Relaxed surfaces of Sr4Ga10Ge13 (I-43m)

Miller indices refer to the conventional cell with roughly a = 10.6 Å. A slab's termination, or an adsorbate's site, needn't be the most stable one. Unless it was free, the lattice is the bulk crystal's, which may come from another functional.

A (110) slab (20 Ga, 26 Ge and 8 Sr atoms), relaxed in r2SCAN with the first 22 atoms held:
54
Lattice="9.2274 0 0 -3.0758 8.6997 0 0 0 29.2017" pbc="T T F"
Ge 5.259 3.903 11.926
Ge 1.926 6.26 11.926
Sr 1.949 2.756 12.473
Ge 5.259 1.709 13.193
Ge -0.142 5.528 13.193
Ga 3.9 5.515 13.215
Ga 7.69 1.087 13.351
Ga -1.538 7.612 13.351
Ge 5.259 7.438 13.968
Ge 1.926 0.53 15.234
Ge -0.142 1.993 15.234
Ga 3.9 2.019 15.234
Ga 0.603 4.35 15.234
Ge 3.076 4.35 15.234
Sr 6.457 4.35 15.234
Sr 1.949 7.538 15.234
Ge 5.259 7.438 16.501
Ga 7.69 1.087 17.118
Ga -1.538 7.612 17.118
Ge 5.259 1.709 17.275
Ge -0.142 5.528 17.275
Ga 3.9 5.515 17.253
Ge 0.347 0.49 7.118
Ge 5.026 5.042 7.794
Ge 3.078 6.419 7.794
Ga 6.741 6.816 7.779
Ga 4.179 8.627 7.779
Sr 8.041 3.334 8.209
Sr 0.463 8.693 8.209
Ge 2.181 3.084 9.134
Ga 4.605 3.263 9.539
Ga 1.541 5.43 9.539
Ga 0.793 1.122 9.608
Ge 6.088 1.141 9.694
Ge -0.954 6.12 9.694
Sr 5.104 7.218 10.797
Ge 8.108 1.896 11.009
Ge -0.915 8.276 11.009
Ga 7.681 4.356 11.491
Ga 1.547 8.694 11.491
Sr 1.905 2.693 17.78
Ge 5.325 3.905 18.536
Ge 1.907 6.322 18.536
Ga 4.675 0.079 19.171
Ga -1.484 4.434 19.171
Ge 8.031 1.929 19.511
Ge -0.858 8.215 19.511
Sr 5.196 7.348 19.767
Ga 1.008 1.425 20.563
Ga 4.591 2.652 20.624
Ga 0.97 5.213 20.624
Ge 6.251 0.878 21.069
Ge -1.256 6.187 21.069
Ge 2.332 3.298 21.326

A (110) slab (40 Ga, 52 Ge and 16 Sr atoms), relaxed in r2SCAN with the first 52 atoms held:
108
Lattice="9.2274 0 0 -3.0758 17.3994 0 0 0 30.4683" pbc="T T F"
Ge 2.184 2.641 11.926
Ge -0.142 7.521 11.926
Ga 3.9 7.534 11.949
Ge 5.259 11.341 11.926
Ga -2.252 16.234 11.949
Ge 2.934 16.221 11.926
Ga 4.614 3.262 12.084
Ga 7.69 5.437 12.084
Ga -1.538 11.962 12.084
Ga 1.538 14.137 12.084
Ge 5.259 5.612 12.701
Ge -0.892 14.311 12.701
Ge 0 0 13.968
Sr 3.381 0 13.968
Ga 6.755 0 13.968
Ga 0.824 2.331 13.968
Ge 6.01 2.357 13.968
Ge 8.078 3.819 13.968
Sr 1.949 5.512 13.968
Ga 0.603 8.7 13.968
Ge 3.076 8.7 13.968
Sr 6.457 8.7 13.968
Ga 3.9 11.031 13.968
Ge -0.142 11.056 13.968
Ge 1.926 12.519 13.968
Sr 5.024 14.211 13.968
Ge 5.259 5.612 15.234
Ge -0.892 14.311 15.234
Ga 4.614 3.262 15.851
Ga 7.69 5.437 15.851
Ga -1.538 11.962 15.851
Ga 1.538 14.137 15.851
Ge 2.184 2.641 16.009
Ge -0.142 7.521 16.009
Ga 3.9 7.534 15.986
Ge 5.259 11.341 16.009
Ga -2.252 16.234 15.986
Ge 2.934 16.221 16.009
Sr 8.1 1.594 16.728
Sr 1.949 10.294 16.728
Ge 2.184 0.447 17.275
Ge 1.926 6.79 17.275
Ge 5.259 9.147 17.275
Ge 5.002 15.49 17.275
Ga 4.614 0 17.735
Ga 1.538 4.35 17.735
Ga -1.538 8.7 17.735
Ga 4.614 13.05 17.735
Ge 5.002 2.44 18.194
Ge 8.335 4.797 18.194
Ge -1.149 11.14 18.194
Ge 2.184 13.497 18.194
Ge 8.437 1.09 7.889
Ge 3.186 3.426 8.126
Ge 7.899 6.968 8.124
Ge 6.277 12.129 8.115
Ge 1.889 15.392 8.134
Ga 1.451 11.029 8.513
Ga 1.481 1.689 8.597
Ga 7.163 3.001 8.646
Ga 4.038 16.527 8.572
Ga 4.193 10.733 8.679
Ga 0.706 8.348 8.808
Sr 5.151 5.664 9.457
Sr -0.861 14.306 9.469
Ge -0.854 4.939 9.622
Ge 4.973 2.38 9.691
Ge -1.058 11.012 9.673
Ge 2.304 13.294 9.714
Ga 1.608 4.323 9.983
Ga 1.584 17.256 10.005
Ga 7.512 8.568 10.114
Ga 4.846 13.043 10.103
Ge 1.896 6.863 10.585
Ge 5.12 9.215 10.571
Ge 2.248 0.436 10.665
Ge 4.993 15.465 10.664
Sr 8.051 1.647 11.42
Sr 1.856 10.433 11.545
Sr 5.118 5.813 18.408
Sr -1.089 14.579 18.475
Ge 3.005 3.216 19.516
Ge -0.954 6.944 19.527
Ge 6.063 11.945 19.545
Ge 2.089 15.658 19.535
Ga 1.547 1.063 19.591
Ga 6.969 3.19 19.627
Ga 0.775 11.956 19.58
Ga 4.596 16.301 19.585
Ga 1.528 7.637 19.662
Ga 4.602 9.837 19.658
Ge 2.168 9.988 20.039
Ge 8.383 1.191 20.346
Sr 0.442 4.317 21.03
Sr -1.216 9.77 21.008
Sr 3.485 13.124 21.035
Sr 4.998 1.039 21.055
Ga 4.159 4.452 21.412
Ga 6.717 6.28 21.422
Ge 3.066 6.658 21.395
Ge 4.997 8.045 21.388
Ga -2.119 13.261 21.466
Ga 0.496 15.107 21.455
Ge 5.955 15.45 21.507
Ge -1.156 16.947 21.539
Ge 0.229 12.714 22.001
Ge 6.471 3.916 22.072
Ge 9.023 0.28 22.758

A (111) slab (40 Ga, 52 Ge and 16 Sr atoms), relaxed in r2SCAN with the first 45 atoms held:
108
Lattice="15.0683 0 0 7.5341 13.0495 0 0 0 28.3066" pbc="T T F"
Ga 3.767 0 12.314
Ga 11.301 0 12.314
Ga 1.884 3.262 12.314
Ga 13.185 3.262 12.314
Ga 5.651 9.787 12.314
Ga 9.418 9.787 12.314
Ge 15.068 4.88 12.702
Sr 12.307 7.106 12.724
Sr 17.829 7.106 12.724
Ge 11.761 10.609 12.702
Ge 18.376 10.609 12.702
Sr 15.068 11.888 12.724
Ge 5.493 1.709 12.959
Ge 9.575 1.709 12.959
Ge 4.226 3.903 12.959
Ge 10.842 3.903 12.959
Ge 6.268 7.438 12.959
Ge 8.801 7.438 12.959
Ge 2.041 1.178 13.71
Ge 13.027 1.178 13.71
Ge 7.534 10.693 13.71
Ge 15.068 8.7 13.852
Sr 7.534 4.35 14.157
Ga 0 0 14.455
Ga 15.068 6.369 14.676
Ga 13.05 9.865 14.676
Ga 17.087 9.865 14.676
Ga 5.651 1.087 15.39
Ga 9.418 1.087 15.39
Ga 3.767 4.35 15.39
Ga 11.301 4.35 15.39
Ga 5.651 7.612 15.39
Ga 9.418 7.612 15.39
Ge 3.308 1.91 15.778
Ge 11.761 1.91 15.778
Sr 15.068 3.188 15.8
Ge 7.534 9.23 15.778
Sr 10.295 11.455 15.8
Sr 19.841 11.455 15.8
Ge 13.027 6.059 16.035
Ge 17.109 6.059 16.035
Ge 11.761 8.253 16.035
Ge 18.376 8.253 16.035
Ge 13.802 11.788 16.035
Ge 16.335 11.788 16.035
Ge 0 0 7.113
Ga 1.71 0.987 8.514
Ga 13.359 0.987 8.514
Ga 7.534 11.075 8.514
Ge 7.534 0.565 9.458
Ge 4.257 6.242 9.458
Ge 10.812 6.242 9.458
Ga 13.053 5.344 9.703
Ga 17.084 5.344 9.703
Ga 11.155 8.632 9.703
Ga 18.982 8.632 9.703
Ga 13.17 12.123 9.703
Ga 16.967 12.123 9.703
Ge 13.817 3.009 9.823
Ge 16.319 3.009 9.823
Ge 9.515 10.462 9.823
Ge 20.622 10.462 9.823
Ge 10.766 12.628 9.823
Ge 19.371 12.628 9.823
Sr 4.61 2.662 9.994
Sr 10.458 2.662 9.994
Sr 7.534 7.726 9.994
Ge 7.534 4.35 10.616
Ge 15.068 6.382 10.638
Ge 13.061 9.858 10.638
Ge 17.075 9.858 10.638
Sr 0 0 11.307
Ga 15.068 8.7 11.372
Ga 7.534 2.024 11.536
Ga 5.52 5.513 11.536
Ga 9.549 5.513 11.536
Ge 0 0 16.914
Ge 7.534 1.941 16.856
Ge 5.448 5.554 16.856
Ge 9.62 5.554 16.856
Sr 15.068 8.7 17.006
Ga 7.534 4.35 17.298
Ga 2.022 1.167 17.793
Ga 13.046 1.167 17.793
Ga 7.534 10.715 17.793
Sr 4.815 2.78 18.528
Sr 10.253 2.78 18.528
Sr 7.534 7.489 18.528
Ga 12.981 5.592 18.591
Ga 17.156 5.592 18.591
Ga 11.333 8.446 18.591
Ga 18.804 8.446 18.591
Ga 13.42 12.061 18.591
Ga 16.716 12.061 18.591
Ge 13.881 3.228 18.947
Ge 16.255 3.228 18.947
Ge 9.736 10.408 18.947
Ge 20.401 10.408 18.947
Ge 10.923 12.464 18.947
Ge 19.213 12.464 18.947
Ge 7.534 0.858 19.217
Ge 4.51 6.096 19.217
Ge 10.558 6.096 19.217
Ge 15.068 6.514 19.646
Ge 13.176 9.792 19.646
Ge 16.961 9.792 19.646
Sr 0 0 19.986
Ga 15.068 8.7 20.624

A (100) slab (20 Ga, 26 Ge and 8 Sr atoms), relaxed in r2SCAN:
54
Lattice="10.6549 0 0 0 10.6549 0 0 0 26.0549" pbc="T T F"
Ga 5.93 0.91 8.141
Ge 4.278 6.258 8.41
Sr 8.61 2.401 8.828
Sr 2.127 8.398 8.798
Ga 1.446 1.68 9.111
Ga 9.201 8.916 9.136
Ge 5.946 4.627 9.212
Ge 3.67 0.747 9.346
Ge 9.964 6.535 9.384
Ge 0.747 4.059 9.456
Ge 6.884 9.487 9.463
Ga 2.731 5.376 10.242
Ga 5.154 7.858 10.188
Ge 10.641 10.649 10.193
Ga 5.243 2.479 10.327
Ga 8.064 5.346 10.411
Ge 6.901 0.727 11.15
Ge 3.706 9.712 11.218
Ge 0.883 6.823 11.317
Ge 9.778 3.714 11.393
Ga 9.241 1.284 11.77
Ge 4.42 4.35 11.814
Ge 6.185 6.226 11.819
Ga 1.332 9.234 11.761
Sr 1.986 1.836 12.54
Sr 8.782 8.596 12.543
Ga 5.286 10.603 12.899
Ga 0.053 5.276 13.096
Sr 7.212 3.268 13.453
Sr 3.353 7.164 13.455
Ge 9.809 0.898 14.176
Ga 4.007 3.906 14.234
Ga 6.753 6.612 14.225
Ge 0.919 9.677 14.181
Ge 6.216 9.042 14.602
Ge 4.456 1.495 14.678
Ge 1.632 4.385 14.778
Ge 9.093 6.054 14.845
Ga 7.93 0.018 15.584
Ga 0.096 7.807 15.668
Ga 2.608 0.048 15.753
Ga 0.185 2.531 15.808
Ge 5.353 5.321 15.803
Ge 9.109 4.16 16.532
Ge 4.591 9.387 16.539
Ge 6.03 1.207 16.611
Ge 1.669 6.074 16.649
Ge 10.048 9.954 16.783
Ga 6.792 3.589 16.859
Ga 3.893 7.007 16.884
Sr 3.212 3.07 17.197
Sr 7.384 7.729 17.167
Ge 1.061 0.931 17.585
Ga 10.063 6.237 17.854

A (211) slab (30 Ga, 39 Ge and 12 Sr atoms), relaxed in r2SCAN with the first 29 atoms held:
81
Lattice="9.2274 0 0 0 15.0683 0 0 0 28.4495" pbc="T T F"
Sr 1.949 2.761 12.05
Sr 1.949 12.307 12.05
Ge 2.184 6.268 12.382
Ge 2.184 8.801 12.382
Sr 8.1 7.534 12.482
Ga 4.614 5.651 12.556
Ga 4.614 9.418 12.556
Ge 5.259 3.308 13.197
Ge 5.259 11.761 13.197
Ga 0.603 0 13.644
Ge 3.076 0 13.644
Sr 6.457 0 13.644
Ga 7.69 3.767 13.644
Ga 7.69 11.301 13.644
Ge 5.002 7.534 14.174
Ga 1.538 5.651 14.731
Ga 1.538 9.418 14.731
Ga 3.9 2.019 14.809
Ge 9.085 2.041 14.822
Ga 3.9 13.05 14.809
Ge 9.085 13.027 14.822
Ge 8.335 5.493 15.353
Ge 8.335 9.575 15.353
Ge 1.926 3.308 15.554
Ge 2.934 7.534 15.637
Ge 1.926 11.761 15.554
Ga 6.976 7.534 15.663
Sr 5.024 4.773 16.4
Sr 5.024 10.295 16.4
Ge 7.939 1.248 7.608
Ge 8.016 13.69 7.692
Sr 8.295 10.584 8.065
Ga 0.874 1.99 8.468
Sr 5.314 15.035 8.525
Ga 1.015 13.233 8.628
Ge 2.156 4.062 8.816
Ge 2.178 11.034 8.788
Ge 0.175 7.547 8.991
Ga 7.022 7.479 9.366
Ga 4.385 3.846 9.688
Sr 3.458 7.447 9.721
Ga 4.382 11.24 9.699
Ge 1.962 0.121 9.772
Ga 7.75 1.867 10.165
Ga 7.765 13.178 10.251
Ga 0.812 5.519 10.364
Ge 6.082 5.483 10.417
Ga 0.884 9.526 10.413
Ge 6.049 9.526 10.377
Ge 5.357 1.995 11.04
Ge 5.35 13.08 11.044
Ge 8.096 4.172 11.162
Ge 8.088 10.837 11.21
Ga 3.866 0.018 11.329
Ge 9.117 15.065 11.262
Sr 1.847 0.012 16.659
Ge 5.241 1.257 16.778
Ge 5.251 13.813 16.765
Ga 7.683 1.905 16.925
Ga 7.711 13.259 16.924
Ge 8.348 4.227 17.591
Sr 0.387 7.44 17.64
Ge 8.366 10.831 17.558
Ga 1.518 3.605 18.039
Ga 1.552 11.464 18.046
Ga 3.71 7.547 18.111
Ge 6.199 7.527 18.068
Ge 7.902 0.104 18.634
Ge 3.018 5.333 19.036
Ga 6.842 5.395 19.112
Ga 6.848 9.612 19.09
Ge 3.049 9.748 19.077
Ga 4.77 1.679 19.336
Ga 4.673 13.422 19.289
Ge 2.317 1.794 19.533
Ge 2.21 13.336 19.551
Ge 4.903 4.129 19.79
Ge 4.942 10.957 19.835
Ga 0.736 0.103 19.941
Sr 7.931 12.519 20.209
Ge 6.166 0.01 20.491

A (321) slab (40 Ga, 52 Ge and 16 Sr atoms), relaxed in r2SCAN with the first 45 atoms held:
108
Lattice="9.2274 0 0 -3.0758 23.0172 0 0 0 26.6499" pbc="T T F"
Ge -0.892 11.648 11.319
Ge 5.259 4.749 11.396
Ga 7.69 4.11 11.451
Ga 1.538 15.619 11.451
Sr -2.77 21.373 11.451
Ga 0.603 21.373 11.451
Ge 3.076 21.373 11.451
Ge 8.335 1.688 11.637
Sr 1.949 5.974 11.734
Ge 5.259 7.237 11.875
Ge 2.934 13.598 11.984
Ga 6.976 13.593 12.009
Ge -0.892 15.656 12.091
Ga 1.538 2.055 12.162
Ga 7.69 7.809 12.162
Sr 5.024 10.743 12.211
Ge -0.142 19.146 12.222
Ga 3.9 19.171 12.214
Ge 1.926 17.764 12.701
Ge 2.934 0.137 12.993
Ga 6.976 0.118 12.977
Ge -0.892 9.989 13.234
Sr 5.024 16.165 13.255
Ge 8.078 5.654 13.395
Ga 4.614 3.699 13.586
Ga 1.538 9.453 13.586
Ge 5.002 1.243 13.951
Ge 2.184 3.427 14.167
Ge 5.259 19.546 14.244
Ga 4.614 7.398 14.298
Sr 0.306 13.153 14.298
Ga 3.679 13.153 14.298
Ge 6.152 13.153 14.298
Ga -1.538 18.907 14.298
Ge -0.892 16.485 14.484
Sr 1.949 20.771 14.581
Ge 5.259 22.033 14.722
Ge 6.01 5.378 14.832
Ga 0.824 5.373 14.857
Ge 2.184 7.436 14.938
Ga 1.538 16.852 15.01
Ga -1.538 22.606 15.01
Sr 8.1 2.522 15.059
Ge 2.934 10.926 15.07
Ga 6.976 10.95 15.061
Ge 1.947 22.387 7.663
Ge 1.718 13.175 8.155
Ge 3.311 6.601 8.282
Ge -0.488 17.163 8.273
Ga -1.193 19.582 8.418
Ge 5.543 19.816 8.534
Ga 6.968 3.211 8.563
Ga 0.936 6.573 8.692
Ge 5.127 10.156 8.814
Ga 3.895 12.316 8.932
Ge 1.752 15.762 8.901
Ga 1.345 0.749 8.958
Sr 6.581 6.601 9.049
Ge -0.072 21.86 9.022
Ge 8.087 0.96 9.142
Ga 3.926 21.694 9.074
Ga 3.994 4.409 9.245
Sr -1.047 14.19 9.176
Ge -0.067 4.413 9.319
Sr 2.054 18.989 9.492
Ga 7.399 10.104 9.624
Ga 4.073 16.139 9.695
Ge 1.98 2.998 9.764
Ga 3.878 8.334 10.026
Ge -0.087 8.38 10.06
Ge 5.354 18.186 10.382
Ga 1.526 11.993 10.539
Ge 4.974 13.959 10.513
Sr 4.871 1.429 10.676
Ga -1.439 17.621 10.658
Ge 1.931 9.516 11.062
Sr 7.899 7.935 15.57
Ge 4.989 9.571 15.59
Ge 2.934 14.989 15.765
Ga 7.044 14.83 15.912
Ge 2.204 1.8 16.114
Ge -1.171 20.406 16.285
Ga 4.622 1.125 16.478
Ga 4.661 18.609 16.568
Ge 5.018 16.085 16.749
Sr 3.438 4.892 16.789
Ge -0.685 11.401 16.992
Ge 0.05 4.96 17.221
Sr 4.964 12.575 17.21
Ge 2.238 17.978 17.205
Ga 6.781 5.069 17.301
Ga 1.737 10.794 17.272
Ga 4.632 21.912 17.266
Ge 2.299 8.291 17.501
Sr -1.176 17.492 17.485
Ge -0.705 13.699 17.627
Ga 0.924 20.026 17.645
Ga 4.904 8.282 17.749
Ge 2.17 22.039 17.67
Ga 0.664 2.71 17.841
Ge 6.082 2.678 17.805
Ga 1.78 13.463 17.893
Ge 6.139 20.03 18.078
Ge 7.954 1.262 18.24
Ga 0.123 7.205 18.305
Ge 3.05 15.724 18.299
Sr -1.314 22.647 18.375
Ge 6.808 7.099 18.839

A (310) slab (40 Ga, 52 Ge and 16 Sr atoms), relaxed in r2SCAN with the first 39 atoms held:
108
Lattice="10.6549 0 0 -5.3274 16.8469 0 0 0 28.7757" pbc="T T F"
Sr -3.375 15.947 11.969
Ge -1.545 12.911 12.071
Sr 3.375 4.604 12.304
Ga 3.9 15.283 12.301
Ga 0 2.527 12.362
Ga 0 10.95 12.362
Ge 1.545 14.61 12.638
Ge 0.896 7.085 12.702
Ge 4.432 9.606 12.858
Ge 4.432 1.324 13.139
Ge 5.327 13.477 13.204
Ge -0.896 8.784 13.269
Ge 9.759 0.502 13.55
Ge 6.223 3.023 13.706
Ge 1.545 12.345 13.77
Ga 5.327 7.581 14.046
Ga 0 16.005 14.046
Sr 8.703 5.504 14.104
Ga 3.9 11.672 14.107
Ge -1.545 14.044 14.337
Sr -3.375 11.008 14.439
Ge 0.896 3.434 14.528
Ga 1.427 5.836 14.768
Ga 2.664 1.685 14.889
Ga 7.991 1.685 14.889
Ga -3.9 14.38 15.01
Ge -4.432 16.782 15.25
Sr 1.952 9.208 15.339
Ge 3.782 6.172 15.44
Ga 5.327 4.212 15.731
Ga -1.427 8.544 15.671
Ga 0 12.635 15.731
Sr 3.375 14.712 15.673
Ge 6.873 7.872 16.007
Ge 6.223 0.346 16.072
Ge -0.896 2.868 16.227
Ge 4.432 11.432 16.509
Ge 4.432 2.046 16.638
Ge 0 6.739 16.573
Ge 6.52 0.107 7.6
Ga 7.092 2.351 8.313
Sr 1.716 7.444 8.35
Ge 1.132 12.908 8.485
Ga 2.397 15.004 8.451
Ge 9.481 3.094 8.561
Ga 2.197 10.722 8.593
Ga -2.511 15.193 8.811
Ga 3.654 4.959 8.904
Sr 7.413 5.859 9.05
Ge 6.236 13.788 9.13
Ge 1.157 4.354 9.208
Sr -1.651 11.326 9.347
Ge -0.492 16.342 9.329
Ga -0.168 0.972 9.369
Ge -1.107 8.072 9.431
Ga 4.393 9.521 9.399
Ge 5.314 3.373 9.715
Ge 4.462 15.489 9.766
Ge 4.376 7.056 10.099
Ge 0.782 9.626 10.324
Ge 1.66 2.225 10.448
Ga 4.005 1.488 10.647
Ga 0.109 14.164 10.581
Ga -0.184 6.014 10.707
Ge 9.093 3.889 10.968
Sr 3.359 12.46 10.967
Ge 6.179 10.2 11.088
Ga -3.922 12.631 11.337
Sr 7.198 0.877 11.438
Ga 7.995 8.395 11.428
Ga 6.688 4.244 11.625
Ga 2.645 8.415 11.556
Ge 6.187 6.667 11.876
Ge -0.904 10.619 16.899
Ge 6.32 13.056 17.062
Ge 6.927 5.589 17.18
Sr -1.808 15.705 17.247
Ga -0.056 0.826 17.342
Sr 1.92 3.868 17.406
Ge 3.795 7.521 17.542
Ga 5.478 9.367 17.468
Ga -1.345 4.922 17.62
Ge 0.886 13.631 17.945
Ga 2.556 11.776 18.141
Ga 1.461 7.577 18.347
Ga 1.428 16.027 18.322
Sr 7.287 2.403 18.359
Ga -2.649 11.707 18.405
Ge 0.773 9.978 18.631
Ga 4.979 5.73 18.74
Sr -2.079 8.123 18.805
Ge 3.844 16.333 18.86
Ga 5.465 14.445 18.987
Ge 1.603 1.015 19.216
Ga 3.939 1.967 19.279
Ge 4.756 12.13 19.48
Ge -0.976 13.166 19.622
Ge 6.385 10.229 19.733
Ge 1.641 5.633 19.99
Ge -0.763 4.916 20.12
Ge 5.602 0.365 20.214
Sr 3.449 9.221 20.165
Ga -0.089 2.628 20.319
Ge 3.713 4.358 20.301
Ga 1.085 11.88 20.48
Ge -3.711 15.702 20.498
Ga -1.261 15.413 20.585
Ge 10.259 0.273 21.06
